Relaxed crystal structures

IrO3 (Fd-3m), relaxed in r2SCAN:
{"group": "Fd-3m", "origin": 2, "cell": {"a": 10.025}, "sites": [["Ir", "16c", 0, 0, 0], ["O", "48f", 0.3164, 0.125, 0.125]]}

Fe3IrO6 (Ia-3), relaxed in r2SCAN:
{"group": "Ia-3", "cell": {"a": 9.44}, "sites": [["Ir", "8b", 0.25, 0.25, 0.25], ["Fe", "24d", 0.4738, 0, 0.25], ["O", "48e", 0.3961, 0.149, 0.3758]]}

Fe3IrO6 (Ia-3), relaxed in HSE06:
{"group": "Ia-3", "cell": {"a": 9.433}, "sites": [["Ir", "8b", 0.25, 0.25, 0.25], ["Fe", "24d", 0.4717, 0, 0.25], ["O", "48e", 0.3951, 0.1494, 0.3773]]}

Co3IrO6 (Ia-3), relaxed in r2SCAN:
{"group": "Ia-3", "cell": {"a": 9.301}, "sites": [["Ir", "8b", 0.25, 0.25, 0.25], ["Co", "24d", 0.4743, 0, 0.25], ["O", "48e", 0.3838, 0.1552, 0.3881]]}

Na4Ir3O8 (P4132), relaxed in r2SCAN:
{"group": "P4_132", "cell": {"a": 8.994}, "sites": [["Ir", "12d", 0.125, 0.8815, 0.1315], ["Na", "4b", 0.875, 0.875, 0.875], ["Na", "12d", 0.125, 0.1412, 0.3912], ["O", "8c", 0.1133, 0.1133, 0.1133], ["O", "24e", 0.1314, 0.9058, 0.91]]}

Fe3IrO6 (R-3), relaxed in r2SCAN:
{"group": "R-3", "cell": {"a": 8.557, "c": 9.996}, "sites": [["Ir", "3a", 0, 0, 0], ["Ir", "3b", 0, 0, 0.5], ["Fe", "18f", 0.0391, 0.2644, 0.2094], ["O", "18f", 0.0131, 0.215, 0.4009], ["O", "18f", 0.1845, 0.1597, 0.1364]]}
